Relaxed structures from a DFT study of K in place of Ba at the 180° domain wall on (100) in tetragonal BaTiO3

They can include metastable forms and reference structures, such as a clean host or a free molecule. Learned potentials proposed many of the starting structures, and made any amorphous part.

The defect with the wall at one place (Ba35KO108Ti36, charge -1), relaxed in r2SCAN+rVV10:
180
Lattice="8.3186 0 0 0 7.8106 0 -0.0004 0 35.1627" pbc="T T T"
O 2.061 1.971 0.008
O 6.22 1.971 0.008
O 2.061 5.876 0.009
O 6.22 5.876 0.008
Ti 1.929 1.972 1.95
Ti 6.089 1.971 1.949
Ti 1.929 5.877 1.95
Ti 6.089 5.877 1.949
O 2.109 0.018 1.958
O 6.269 0.018 1.958
O 0.096 1.971 1.96
O 4.256 1.971 1.96
O 2.109 3.923 1.958
O 6.269 3.924 1.958
O 0.096 5.876 1.96
O 4.256 5.876 1.96
Ba 4.083 0.019 3.908
Ba 8.243 0.019 3.909
O 2.109 1.971 3.913
O 6.268 1.971 3.913
Ba 4.083 3.924 3.908
Ba 8.243 3.924 3.909
O 2.109 5.876 3.913
O 6.268 5.876 3.914
O 2.106 0.018 5.864
O 6.265 0.018 5.864
O 0.098 1.971 5.864
Ti 1.925 1.971 5.864
O 4.258 1.971 5.864
Ti 6.085 1.971 5.864
O 2.106 3.924 5.864
O 6.265 3.924 5.864
O 0.098 5.876 5.864
Ti 1.925 5.876 5.864
O 4.258 5.876 5.864
Ti 6.085 5.877 5.864
Ba 4.083 0.019 7.82
Ba 8.243 0.018 7.82
O 2.109 1.971 7.815
O 6.268 1.971 7.815
Ba 4.083 3.924 7.82
Ba 8.243 3.924 7.82
O 2.109 5.876 7.815
O 6.268 5.876 7.816
O 2.109 0.018 9.77
O 6.269 0.018 9.771
O 0.096 1.971 9.768
Ti 1.929 1.971 9.779
O 4.256 1.971 9.768
Ti 6.088 1.972 9.779
O 2.109 3.924 9.77
O 6.269 3.923 9.771
O 0.096 5.876 9.768
Ti 1.929 5.877 9.78
O 4.256 5.876 9.768
Ti 6.089 5.877 9.779
Ba 4.138 0.019 11.733
Ba 8.297 0.019 11.733
O 2.061 1.971 11.719
O 6.22 1.971 11.721
Ba 4.138 3.924 11.733
Ba 8.297 3.924 11.733
O 2.061 5.876 11.719
O 6.22 5.876 11.721
O 2.01 0.018 13.671
O 6.169 0.018 13.673
Ti 2.192 1.972 13.701
O 4.025 1.971 13.685
Ti 6.351 1.972 13.7
O 8.184 1.971 13.685
O 2.01 3.924 13.671
O 6.169 3.923 13.673
Ti 2.192 5.877 13.701
O 4.025 5.877 13.685
Ti 6.351 5.878 13.7
O 8.184 5.876 13.685
Ba 0.041 0.019 15.649
Ba 4.201 0.019 15.648
O 2.018 1.97 15.625
O 6.175 1.971 15.628
Ba 0.04 3.924 15.647
Ba 4.201 3.924 15.649
O 2.018 5.876 15.625
O 6.175 5.876 15.628
O 2.024 0.018 17.578
O 6.181 0.019 17.581
Ti 2.205 1.973 17.616
O 4.032 1.972 17.593
Ti 6.362 1.971 17.617
O 8.188 1.97 17.588
O 2.023 3.923 17.576
O 6.182 3.924 17.582
Ti 2.205 5.878 17.616
O 4.031 5.876 17.593
Ti 6.362 5.877 17.617
O 8.188 5.878 17.588
O 2.017 1.971 19.526
O 6.188 1.971 19.536
O 2.017 5.874 19.527
O 6.189 5.877 19.536
Ba 0.053 0.019 19.571
Ba 4.208 0.019 19.564
Ba 0.048 3.924 19.553
Ba 4.21 3.925 19.575
O 2.05 0.018 21.473
O 6.175 0.018 21.477
Ti 2.19 1.959 21.524
O 4.018 1.972 21.495
Ti 6.402 1.957 21.526
O 8.207 1.974 21.49
O 2.018 3.922 21.485
O 6.203 3.923 21.493
Ti 2.19 5.893 21.524
O 4.018 5.875 21.495
Ti 6.402 5.895 21.526
O 8.208 5.874 21.49
K 0.068 0.02 23.445
Ba 4.214 0.02 23.446
O 2.043 1.982 23.445
O 6.172 1.982 23.445
Ba 0.06 3.924 23.445
Ba 4.212 3.925 23.446
O 2.043 5.862 23.446
O 6.172 5.865 23.445
O 2.05 0.017 25.419
O 6.175 0.018 25.414
Ti 2.19 1.96 25.368
O 4.017 1.973 25.397
Ti 6.402 1.956 25.365
O 8.207 1.974 25.401
O 2.018 3.922 25.406
O 6.203 3.924 25.398
Ti 2.189 5.895 25.367
O 4.017 5.875 25.397
Ti 6.402 5.894 25.365
O 8.208 5.874 25.401
Ba 0.053 0.019 27.32
Ba 4.208 0.019 27.328
Ba 0.048 3.924 27.338
Ba 4.21 3.925 27.316
O 2.016 1.971 27.364
O 6.189 1.97 27.355
O 2.016 5.874 27.364
O 6.189 5.877 27.355
O 2.023 0.017 29.313
O 6.181 0.018 29.31
Ti 2.204 1.973 29.276
O 4.031 1.972 29.298
Ti 6.362 1.972 29.274
O 8.188 1.97 29.303
O 2.023 3.923 29.315
O 6.182 3.923 29.308
Ti 2.204 5.878 29.275
O 4.031 5.875 29.298
Ti 6.362 5.878 29.274
O 8.188 5.878 29.303
Ba 0.041 0.019 31.243
Ba 4.2 0.019 31.243
Ba 0.041 3.924 31.244
Ba 4.2 3.924 31.242
O 2.017 1.97 31.266
O 6.175 1.971 31.264
O 2.017 5.876 31.266
O 6.175 5.876 31.263
O 2.01 0.018 33.22
O 6.169 0.018 33.219
Ti 2.192 1.972 33.191
O 4.025 1.971 33.206
Ti 6.35 1.972 33.19
O 8.183 1.971 33.206
O 2.01 3.923 33.22
O 6.169 3.923 33.219
Ti 2.192 5.877 33.191
O 4.025 5.876 33.206
Ti 6.35 5.877 33.19
O 8.183 5.876 33.206
Ba 4.138 0.019 35.158
Ba 8.297 0.019 35.158
Ba 4.137 3.924 35.158
Ba 8.297 3.924 35.158

The defect with the wall at one place (Ba35KO108Ti36, charge -1), relaxed in r2SCAN+rVV10:
180
Lattice="8.3186 0 0 0 7.8106 0 -0.0004 0 35.1627" pbc="T T T"
Ba 4.153 0.018 0.01
Ba 8.312 0.018 0.01
O 2.071 1.97 -0.003
O 6.23 1.97 -0.003
Ba 4.153 3.924 0.01
Ba 8.312 3.924 0.01
O 2.07 5.875 -0.003
O 6.23 5.875 -0.003
O 2.121 0.017 1.949
O 6.28 0.018 1.948
O 2.121 3.922 1.949
O 6.28 3.923 1.949
O 0.107 1.97 1.962
Ti 1.94 1.971 1.978
O 4.265 1.97 1.962
Ti 6.098 1.971 1.978
O 0.107 5.876 1.963
Ti 1.94 5.877 1.978
O 4.265 5.876 1.962
Ti 6.098 5.876 1.978
Ba 4.09 0.018 3.925
Ba 8.249 0.018 3.925
O 2.115 1.97 3.905
O 6.273 1.97 3.902
Ba 4.09 3.923 3.926
Ba 8.25 3.923 3.924
O 2.115 5.875 3.905
O 6.273 5.876 3.902
O 2.11 0.018 5.858
O 6.267 0.018 5.855
O 0.103 1.969 5.865
Ti 1.929 1.97 5.894
O 4.259 1.972 5.87
Ti 6.086 1.97 5.893
O 2.109 3.923 5.859
O 6.268 3.923 5.853
O 0.103 5.877 5.865
Ti 1.929 5.877 5.894
O 4.259 5.875 5.87
Ti 6.086 5.875 5.893
Ba 4.083 0.018 7.841
Ba 8.238 0.018 7.848
O 2.102 1.971 7.814
O 6.274 1.971 7.803
Ba 8.243 3.923 7.83
O 2.102 5.877 7.813
O 6.274 5.874 7.804
Ba 4.08 3.923 7.853
O 6.241 0.017 9.749
O 2.116 0.019 9.754
O 0.083 1.973 9.768
Ti 1.889 1.953 9.803
O 4.273 1.972 9.772
Ti 6.1 1.958 9.801
O 2.087 3.924 9.769
O 6.273 3.922 9.762
O 0.083 5.873 9.767
Ti 1.889 5.891 9.804
O 4.273 5.874 9.771
Ti 6.101 5.893 9.8
Ba 4.077 0.019 11.723
K 8.222 0.018 11.723
O 2.12 1.984 11.723
O 6.247 1.981 11.723
Ba 4.079 3.925 11.723
Ba 8.231 3.923 11.723
O 2.119 5.865 11.722
O 6.247 5.861 11.722
Ti 1.888 1.954 13.642
Ti 6.1 1.959 13.645
Ti 1.888 5.891 13.642
Ti 6.101 5.894 13.644
O 2.115 0.019 13.692
O 6.241 0.015 13.695
O 0.083 1.973 13.678
O 4.273 1.972 13.674
O 2.087 3.925 13.676
O 6.273 3.92 13.682
O 0.083 5.873 13.677
O 4.274 5.874 13.674
Ba 4.083 0.019 15.604
Ba 8.238 0.018 15.597
O 2.102 1.972 15.631
O 6.274 1.969 15.642
Ba 4.08 3.924 15.592
Ba 8.242 3.923 15.615
O 2.101 5.878 15.632
O 6.274 5.872 15.642
O 2.11 0.019 17.586
O 6.266 0.016 17.59
O 0.103 1.969 17.58
Ti 1.929 1.969 17.551
O 4.259 1.972 17.575
Ti 6.086 1.973 17.552
O 2.108 3.924 17.585
O 6.267 3.921 17.592
O 0.103 5.877 17.58
Ti 1.928 5.875 17.551
O 4.259 5.875 17.575
Ti 6.086 5.878 17.552
Ba 4.09 0.018 19.52
Ba 8.249 0.018 19.52
O 2.115 1.971 19.54
O 6.272 1.969 19.543
Ba 4.089 3.924 19.519
Ba 8.25 3.923 19.521
O 2.115 5.876 19.54
O 6.273 5.875 19.543
O 2.121 0.018 21.495
O 6.28 0.017 21.497
O 0.107 1.97 21.482
Ti 1.94 1.971 21.468
O 4.265 1.97 21.483
Ti 6.098 1.971 21.468
O 2.121 3.923 21.495
O 6.28 3.922 21.497
O 0.107 5.876 21.483
Ti 1.94 5.877 21.467
O 4.265 5.876 21.483
Ti 6.098 5.877 21.467
Ba 4.152 0.018 23.435
Ba 8.312 0.018 23.435
O 2.07 1.97 23.447
O 6.229 1.97 23.448
Ba 4.153 3.924 23.435
Ba 8.312 3.924 23.435
O 2.07 5.875 23.448
O 6.229 5.875 23.448
O 2.021 0.017 25.398
O 6.181 0.017 25.398
Ti 2.201 1.972 25.389
O 4.034 1.97 25.4
Ti 6.361 1.972 25.389
O 8.194 1.97 25.4
O 2.021 3.922 25.397
O 6.181 3.922 25.398
Ti 2.201 5.877 25.389
O 4.034 5.876 25.4
Ti 6.361 5.877 25.389
O 8.194 5.876 25.4
Ba 0.047 0.019 27.348
Ba 4.206 0.019 27.349
Ba 0.047 3.924 27.348
Ba 4.206 3.924 27.349
O 2.022 1.97 27.353
O 6.182 1.969 27.353
O 2.022 5.875 27.353
O 6.181 5.875 27.353
O 2.025 0.017 29.304
O 6.184 0.016 29.304
Ti 2.205 1.972 29.304
O 4.032 1.97 29.304
Ti 6.365 1.973 29.304
O 8.192 1.97 29.304
O 2.025 3.922 29.304
O 6.184 3.922 29.304
Ti 2.205 5.878 29.304
O 4.032 5.875 29.304
Ti 6.365 5.878 29.304
O 8.192 5.875 29.304
Ba 0.047 0.019 31.259
Ba 4.206 0.019 31.26
O 2.022 1.97 31.255
O 6.182 1.97 31.255
Ba 0.047 3.924 31.259
Ba 4.206 3.924 31.26
O 2.022 5.875 31.255
O 6.181 5.875 31.255
O 2.021 0.017 33.21
O 6.181 0.017 33.21
Ti 2.201 1.972 33.219
O 4.034 1.97 33.208
Ti 6.361 1.972 33.219
O 8.194 1.97 33.208
O 2.021 3.922 33.21
O 6.181 3.922 33.21
Ti 2.201 5.877 33.219
O 4.034 5.876 33.208
Ti 6.361 5.877 33.219
O 8.194 5.876 33.208

The defect with the wall at one place (Ba35KO108Ti36, charge -1), relaxed in r2SCAN+rVV10:
180
Lattice="8.3186 0 0 0 7.8106 0 -0.0004 0 35.1627" pbc="T T T"
Ba 4.147 0.019 0.004
Ba 8.306 0.02 0.004
O 2.066 1.972 -0.002
O 6.225 1.971 -0.001
Ba 4.147 3.925 0.004
Ba 8.306 3.925 0.004
O 2.066 5.877 -0.002
O 6.226 5.877 -0.001
O 2.118 0.019 1.949
O 2.118 3.924 1.95
O 6.277 3.924 1.95
O 6.277 0.019 1.95
O 0.104 1.972 1.96
Ti 1.936 1.972 1.968
O 4.263 1.972 1.96
Ti 6.096 1.972 1.968
O 0.104 5.877 1.96
Ti 1.936 5.878 1.968
O 4.263 5.877 1.96
Ti 6.096 5.878 1.968
Ba 4.09 0.019 3.918
Ba 8.249 0.019 3.918
O 2.115 1.972 3.903
O 6.274 1.972 3.904
Ba 4.09 3.925 3.918
Ba 8.249 3.925 3.918
O 2.115 5.877 3.903
O 6.274 5.877 3.904
O 2.111 0.02 5.856
O 6.27 0.019 5.857
O 0.103 1.972 5.865
Ti 1.931 1.972 5.883
O 4.263 1.972 5.865
Ti 6.09 1.972 5.883
O 2.111 3.925 5.856
O 6.27 3.924 5.858
O 0.103 5.877 5.865
Ti 1.931 5.877 5.883
O 4.263 5.877 5.864
Ti 6.09 5.877 5.883
Ba 4.088 0.019 7.831
Ba 8.247 0.019 7.831
O 2.114 1.973 7.806
O 6.27 1.971 7.809
Ba 4.088 3.925 7.832
Ba 8.247 3.924 7.83
O 2.114 5.877 7.806
O 6.27 5.877 7.809
O 2.113 0.021 9.762
O 6.272 0.018 9.768
O 0.099 1.971 9.766
Ti 1.931 1.97 9.797
O 4.26 1.972 9.773
Ti 6.092 1.973 9.8
O 2.112 3.926 9.763
O 6.272 3.923 9.766
O 0.099 5.878 9.766
Ti 1.931 5.875 9.797
O 4.26 5.876 9.773
Ti 6.092 5.878 9.8
Ba 4.139 0.019 11.748
O 2.057 1.973 11.712
O 6.229 1.972 11.72
Ba 8.298 3.924 11.738
O 2.058 5.878 11.712
O 6.229 5.876 11.719
Ba 8.305 0.018 11.756
Ba 4.139 3.924 11.76
O 2.031 0.021 13.658
O 6.158 0.019 13.658
Ti 2.175 1.954 13.713
O 4.008 1.973 13.685
Ti 6.388 1.954 13.715
O 8.199 1.975 13.68
O 2.001 3.926 13.669
O 6.187 3.924 13.677
Ti 2.175 5.89 13.713
O 4.009 5.876 13.685
Ti 6.388 5.891 13.715
O 8.198 5.874 13.679
K 0.06 0.018 15.634
Ba 4.205 0.018 15.633
O 2.036 1.987 15.634
O 6.165 1.982 15.633
Ba 0.051 3.924 15.634
Ba 4.204 3.923 15.633
O 2.036 5.866 15.634
O 6.165 5.866 15.633
O 2.044 0.021 17.606
O 6.169 0.019 17.602
Ti 2.184 1.953 17.556
O 4.012 1.973 17.585
Ti 6.397 1.955 17.555
O 8.202 1.974 17.59
O 2.012 3.927 17.594
O 6.198 3.924 17.585
Ti 2.184 5.888 17.557
O 4.012 5.875 17.585
Ti 6.397 5.893 17.555
O 8.202 5.875 17.589
Ba 0.049 0.019 19.509
Ba 4.204 0.018 19.516
O 6.185 1.971 19.543
Ba 0.044 3.924 19.526
Ba 4.206 3.923 19.504
O 6.185 5.877 19.542
O 2.013 1.974 19.553
O 2.013 5.877 19.553
O 2.022 0.02 21.501
O 6.179 0.018 21.497
Ti 2.203 1.971 21.465
O 4.03 1.973 21.486
Ti 6.36 1.971 21.463
O 8.186 1.97 21.491
O 2.022 3.925 21.503
O 6.18 3.924 21.495
Ti 2.203 5.876 21.465
O 4.03 5.876 21.486
Ti 6.36 5.878 21.464
O 8.186 5.878 21.491
Ba 0.042 0.019 23.43
Ba 4.201 0.019 23.43
Ba 0.042 3.925 23.432
Ba 4.202 3.924 23.429
O 2.017 1.972 23.453
O 6.175 1.971 23.451
O 2.017 5.878 23.454
O 6.175 5.876 23.451
O 2.019 0.019 25.403
O 6.178 0.019 25.402
Ti 2.199 1.973 25.379
O 4.027 1.972 25.395
Ti 6.358 1.973 25.379
O 8.185 1.972 25.395
O 2.019 3.924 25.403
O 6.178 3.924 25.402
Ti 2.199 5.878 25.379
O 4.027 5.877 25.396
Ti 6.358 5.878 25.379
O 8.185 5.877 25.395
Ba 0.041 0.02 27.342
Ba 4.2 0.02 27.343
Ba 0.041 3.925 27.343
Ba 4.2 3.925 27.343
O 2.014 1.971 27.355
O 6.174 1.971 27.354
O 2.014 5.877 27.355
O 6.174 5.877 27.354
O 2.019 0.019 29.305
O 6.178 0.019 29.305
Ti 2.199 1.973 29.294
O 4.026 1.972 29.302
Ti 6.358 1.973 29.294
O 8.185 1.972 29.301
O 2.019 3.924 29.306
O 6.178 3.924 29.305
Ti 2.199 5.878 29.294
O 4.026 5.877 29.302
Ti 6.358 5.878 29.294
O 8.185 5.877 29.302
Ba 0.041 0.02 31.254
Ba 4.2 0.02 31.253
O 2.016 1.971 31.257
O 6.175 1.971 31.256
Ba 0.041 3.925 31.254
Ba 4.2 3.925 31.253
O 2.016 5.877 31.257
O 6.175 5.877 31.256
O 2.015 0.019 33.211
O 6.174 0.019 33.211
Ti 2.196 1.973 33.209
O 4.029 1.972 33.206
Ti 6.355 1.973 33.209
O 8.188 1.972 33.206
O 2.015 3.924 33.211
O 6.174 3.924 33.211
Ti 2.196 5.878 33.209
O 4.029 5.877 33.206
Ti 6.355 5.878 33.209
O 8.188 5.877 33.206

The defect with the wall at one place (Ba35KO108Ti36, charge -1), relaxed in r2SCAN+rVV10:
180
Lattice="8.3186 0 0 0 7.8106 0 -0.0004 0 35.1627" pbc="T T T"
Ba 4.148 0.02 0.004
Ba 8.308 0.019 0.004
O 2.068 1.971 -0.001
O 6.227 1.971 -0.001
Ba 4.148 3.925 0.004
Ba 8.308 3.925 0.004
O 2.068 5.877 -0.001
O 6.227 5.877 -0.001
O 2.12 0.019 1.95
O 2.12 3.924 1.95
O 6.279 0.019 1.951
O 0.106 1.972 1.96
Ti 1.938 1.972 1.967
O 4.265 1.972 1.96
Ti 6.098 1.972 1.966
O 6.279 3.924 1.95
O 0.106 5.877 1.96
Ti 1.938 5.878 1.967
O 4.265 5.877 1.96
Ti 6.098 5.877 1.966
Ba 4.092 0.019 3.917
Ba 8.252 0.019 3.918
O 2.117 1.972 3.904
O 6.277 1.972 3.905
Ba 4.092 3.925 3.917
Ba 8.252 3.925 3.917
O 2.117 5.877 3.904
O 6.277 5.877 3.905
O 2.114 0.019 5.856
O 6.273 0.019 5.857
O 0.107 1.972 5.865
Ti 1.934 1.972 5.883
O 4.266 1.972 5.864
Ti 6.093 1.972 5.881
O 2.114 3.925 5.856
O 6.273 3.924 5.857
O 0.107 5.877 5.865
Ti 1.934 5.877 5.883
O 4.266 5.877 5.864
Ti 6.093 5.877 5.881
Ba 4.09 0.019 7.83
Ba 8.251 0.019 7.831
O 2.118 1.973 7.807
O 6.276 1.971 7.808
Ba 4.09 3.925 7.831
Ba 8.251 3.924 7.829
O 2.118 5.877 7.806
O 6.276 5.877 7.808
O 2.113 0.02 9.76
O 6.271 0.018 9.762
O 0.106 1.97 9.769
Ti 1.932 1.969 9.799
O 4.264 1.973 9.774
Ti 6.09 1.974 9.795
O 2.112 3.925 9.762
O 6.271 3.923 9.76
O 0.105 5.878 9.769
Ti 1.932 5.876 9.8
O 4.264 5.876 9.774
Ti 6.09 5.878 9.795
Ba 4.089 0.019 11.745
O 2.107 1.971 11.714
O 6.279 1.972 11.711
Ba 8.251 3.924 11.736
O 2.107 5.88 11.713
O 6.279 5.875 11.711
Ba 8.245 0.019 11.753
Ba 4.085 3.925 11.757
O 2.129 0.02 13.658
O 6.256 0.019 13.663
O 0.088 1.976 13.669
Ti 1.899 1.954 13.711
O 4.283 1.973 13.674
Ti 6.114 1.958 13.702
O 2.1 3.925 13.672
O 6.287 3.924 13.676
O 0.088 5.873 13.669
Ti 1.899 5.895 13.712
O 4.283 5.875 13.673
Ti 6.115 5.889 13.701
Ba 4.146 0.018 15.63
K 8.305 0.019 15.631
O 2.082 1.986 15.624
O 6.209 1.985 15.636
Ba 4.145 3.923 15.63
Ba 8.304 3.924 15.63
O 2.082 5.865 15.623
O 6.209 5.863 15.637
Ti 6.391 5.895 17.55
O 2.034 0.021 17.598
O 6.161 0.019 17.602
Ti 2.176 1.955 17.559
O 4.007 1.973 17.587
Ti 6.391 1.954 17.55
O 8.203 1.976 17.592
O 2.004 3.927 17.584
O 6.19 3.924 17.588
Ti 2.176 5.886 17.56
O 4.007 5.876 17.587
O 8.203 5.873 17.592
Ba 0.045 0.019 19.508
Ba 4.202 0.018 19.516
O 2.012 1.975 19.549
O 6.183 1.97 19.547
Ba 0.04 3.924 19.525
Ba 4.206 3.923 19.504
O 2.012 5.877 19.549
O 6.184 5.878 19.547
O 2.021 0.02 21.498
O 6.177 0.019 21.5
Ti 2.201 1.971 21.466
O 4.027 1.973 21.486
Ti 6.359 1.971 21.461
O 8.185 1.97 21.491
O 2.02 3.925 21.5
O 6.179 3.924 21.498
Ti 2.201 5.876 21.466
O 4.027 5.876 21.487
Ti 6.359 5.878 21.461
O 8.185 5.878 21.491
Ba 0.04 0.019 23.43
Ba 4.2 0.019 23.431
Ba 0.039 3.925 23.431
Ba 4.201 3.924 23.43
O 2.015 1.972 23.452
O 6.173 1.971 23.453
O 2.015 5.878 23.452
O 6.173 5.876 23.453
O 2.018 0.019 25.403
O 6.177 0.019 25.403
Ti 2.198 1.973 25.379
O 4.025 1.972 25.396
Ti 6.357 1.973 25.378
O 8.184 1.972 25.395
O 2.018 3.924 25.402
O 6.177 3.924 25.403
Ti 2.198 5.878 25.379
O 4.025 5.877 25.396
Ti 6.357 5.878 25.377
O 8.184 5.877 25.395
Ba 0.04 0.02 27.342
Ba 4.2 0.02 27.343
Ba 0.04 3.925 27.342
Ba 4.2 3.925 27.342
O 2.014 1.972 27.355
O 6.173 1.971 27.356
O 2.014 5.877 27.355
O 6.173 5.877 27.356
O 2.018 0.019 29.305
O 6.178 0.019 29.306
Ti 2.198 1.973 29.294
O 4.025 1.972 29.302
Ti 6.358 1.973 29.293
O 8.185 1.972 29.302
O 2.018 3.924 29.306
O 6.178 3.924 29.306
Ti 2.198 5.878 29.294
O 4.025 5.877 29.302
Ti 6.358 5.878 29.293
O 8.185 5.877 29.302
Ba 0.041 0.02 31.253
Ba 4.201 0.02 31.253
O 2.016 1.971 31.257
O 6.176 1.971 31.258
Ba 0.041 3.925 31.253
Ba 4.201 3.925 31.253
O 2.016 5.877 31.257
O 6.176 5.876 31.257
O 2.016 0.019 33.212
O 6.175 0.019 33.212
Ti 2.197 1.973 33.209
O 4.029 1.972 33.206
Ti 6.356 1.973 33.208
O 8.189 1.972 33.206
O 2.016 3.924 33.212
O 6.175 3.924 33.212
Ti 2.197 5.878 33.209
O 4.029 5.877 33.206
Ti 6.356 5.878 33.208
O 8.189 5.877 33.206

The defect with the wall at one place (Ba35KO108Ti36, charge -1), relaxed in r2SCAN+rVV10:
180
Lattice="8.3186 0 0 0 7.8106 0 -0.0004 0 35.1627" pbc="T T T"
Ba 4.148 0.019 0.005
Ba 8.307 0.019 0.005
O 2.067 1.971 0.001
O 6.226 1.971 0
Ba 4.148 3.925 0.005
Ba 8.307 3.925 0.005
O 2.067 5.877 0.001
O 6.226 5.877 0
O 2.119 0.019 1.952
O 6.278 0.019 1.951
O 0.105 1.972 1.961
Ti 1.937 1.972 1.967
O 4.264 1.972 1.961
Ti 6.096 1.972 1.968
O 2.118 3.924 1.952
O 6.278 3.924 1.951
O 0.105 5.877 1.961
Ti 1.937 5.878 1.967
O 4.264 5.877 1.961
Ti 6.096 5.877 1.967
Ba 4.091 0.019 3.918
Ba 8.25 0.019 3.918
O 2.115 1.972 3.906
O 6.275 1.972 3.905
Ba 4.091 3.925 3.918
Ba 8.25 3.925 3.918
O 2.116 5.877 3.906
O 6.275 5.877 3.905
O 2.112 0.019 5.859
O 6.271 0.019 5.857
O 0.105 1.972 5.866
Ti 1.932 1.972 5.882
O 4.263 1.972 5.865
Ti 6.09 1.972 5.883
O 2.112 3.925 5.859
O 6.271 3.924 5.857
O 0.105 5.877 5.866
Ti 1.932 5.877 5.883
O 4.263 5.877 5.865
Ti 6.09 5.877 5.883
Ba 4.088 0.019 7.831
Ba 8.248 0.019 7.831
O 2.115 1.973 7.81
O 6.273 1.971 7.807
Ba 4.088 3.925 7.832
Ba 8.248 3.924 7.829
O 2.115 5.878 7.81
O 6.273 5.877 7.807
O 2.11 0.021 9.764
O 6.267 0.018 9.76
O 0.104 1.97 9.77
Ti 1.929 1.969 9.798
O 4.26 1.973 9.775
Ti 6.087 1.974 9.797
O 2.109 3.926 9.765
O 6.268 3.923 9.758
O 0.104 5.878 9.77
Ti 1.93 5.876 9.799
O 4.26 5.876 9.775
Ti 6.087 5.878 9.797
Ba 4.086 0.019 11.745
O 2.105 1.972 11.719
O 6.276 1.972 11.708
Ba 8.245 3.924 11.735
O 2.104 5.879 11.718
O 6.276 5.875 11.708
Ba 8.24 0.018 11.752
Ba 4.083 3.925 11.757
O 2.12 0.02 13.659
O 6.245 0.018 13.654
O 0.088 1.974 13.672
Ti 1.893 1.955 13.706
O 4.277 1.973 13.677
Ti 6.105 1.957 13.705
O 2.092 3.925 13.675
O 6.278 3.924 13.667
O 0.087 5.875 13.671
Ti 1.893 5.893 13.707
O 4.278 5.875 13.676
Ti 6.106 5.892 13.705
Ba 4.084 0.019 15.628
K 8.23 0.019 15.627
O 2.124 1.984 15.628
O 6.253 1.984 15.627
Ba 4.086 3.924 15.628
Ba 8.238 3.923 15.627
O 2.123 5.867 15.627
O 6.253 5.863 15.627
Ti 1.901 1.953 17.546
Ti 6.114 1.957 17.549
Ti 1.901 5.89 17.547
Ti 6.114 5.892 17.549
O 2.131 0.02 17.602
O 6.257 0.019 17.603
O 0.091 1.974 17.581
O 4.281 1.973 17.576
O 2.102 3.927 17.584
O 6.288 3.923 17.592
O 0.091 5.874 17.582
O 4.281 5.876 17.576
Ba 4.15 0.019 19.513
Ba 8.303 0.019 19.506
O 2.061 1.973 19.542
O 6.232 1.972 19.549
Ba 4.151 3.924 19.501
Ba 8.31 3.924 19.523
O 2.061 5.878 19.542
O 6.232 5.876 19.549
O 2.018 0.02 21.494
O 6.178 0.019 21.498
Ti 2.198 1.971 21.462
O 4.03 1.972 21.488
Ti 6.358 1.972 21.465
O 8.191 1.971 21.494
O 2.018 3.925 21.495
O 6.178 3.924 21.498
Ti 2.198 5.877 21.461
O 4.03 5.876 21.488
Ti 6.358 5.877 21.465
O 8.191 5.878 21.495
Ba 0.043 0.019 23.43
Ba 4.202 0.019 23.43
Ba 0.043 3.925 23.432
Ba 4.202 3.925 23.429
O 2.019 1.972 23.452
O 6.176 1.971 23.455
O 2.019 5.877 23.452
O 6.176 5.876 23.455
O 2.02 0.019 25.403
O 6.179 0.018 25.404
Ti 2.2 1.973 25.379
O 4.027 1.972 25.397
Ti 6.359 1.973 25.379
O 8.187 1.972 25.396
O 2.02 3.924 25.403
O 6.179 3.924 25.404
Ti 2.2 5.878 25.378
O 4.027 5.877 25.397
Ti 6.359 5.878 25.379
O 8.187 5.877 25.396
Ba 0.042 0.02 27.343
Ba 4.201 0.02 27.343
Ba 0.042 3.925 27.343
Ba 4.201 3.925 27.343
O 2.016 1.972 27.356
O 6.175 1.971 27.357
O 2.015 5.876 27.356
O 6.175 5.876 27.357
O 2.019 0.019 29.307
O 6.179 0.018 29.307
Ti 2.2 1.973 29.294
O 4.027 1.972 29.303
Ti 6.359 1.973 29.294
O 8.186 1.972 29.303
O 2.019 3.924 29.307
O 6.179 3.924 29.307
Ti 2.2 5.878 29.294
O 4.027 5.877 29.303
Ti 6.359 5.878 29.294
O 8.186 5.877 29.303
Ba 0.042 0.02 31.254
Ba 4.201 0.02 31.254
O 2.017 1.971 31.258
O 6.176 1.971 31.259
Ba 0.042 3.925 31.254
Ba 4.201 3.925 31.254
O 2.017 5.877 31.258
O 6.176 5.876 31.259
O 2.016 0.019 33.213
O 6.175 0.019 33.213
Ti 2.196 1.973 33.209
O 4.029 1.972 33.207
Ti 6.356 1.973 33.209
O 8.189 1.972 33.207
O 2.016 3.924 33.213
O 6.175 3.924 33.213
Ti 2.196 5.878 33.209
O 4.029 5.877 33.207
Ti 6.356 5.878 33.209
O 8.189 5.877 33.207
